Relaxed surfaces of CoPt (P4/mmm)

Miller indices refer to the conventional cell with roughly a = 2.7 Å, c = 3.7 Å. A slab's termination, or an adsorbate's site, needn't be the most stable one. Unless it was free, the lattice is the bulk crystal's, which may come from another functional.

A (201) slab (18 Co and 18 Pt atoms, net moment 44.6 μB), relaxed in r2SCAN:
36
Lattice="2.6754 0 0 0 15.8563 0 0 0 25.5532" pbc="T T F"
Pt 1.338 1.231 7.205
Co 0 14.953 7.888
Co 0 6.856 7.968
Pt 1.338 4.738 8.369
Pt 1.338 12.772 8.363
Co 0 2.551 9.031
Co 0 10.546 9.092
Pt 1.338 8.388 9.497
Pt 1.338 0.392 9.715
Co 0 6.06 10.21
Co 0 13.998 10.287
Pt 1.338 3.865 10.929
Pt 1.338 11.823 10.886
Co 0 9.595 11.495
Co 0 1.694 11.624
Pt 1.338 7.398 12.073
Pt 1.338 15.349 12.179
Co 0 5.22 12.777
Co 0 13.148 12.777
Pt 1.338 10.947 13.374
Pt 1.338 3.041 13.48
Co 0 8.745 13.929
Co 0 0.845 14.058
Pt 1.338 6.574 14.624
Pt 1.338 14.473 14.667
Co 0 4.379 15.343
Co 0 12.298 15.266
Pt 1.338 10.048 15.839
Pt 1.338 2.051 16.056
Co 0 7.888 16.522
Co 0 15.75 16.461
Pt 1.338 5.702 17.184
Pt 1.338 13.523 17.19
Co 0 3.583 17.585
Co 0 11.343 17.666
Pt 1.338 9.208 18.348
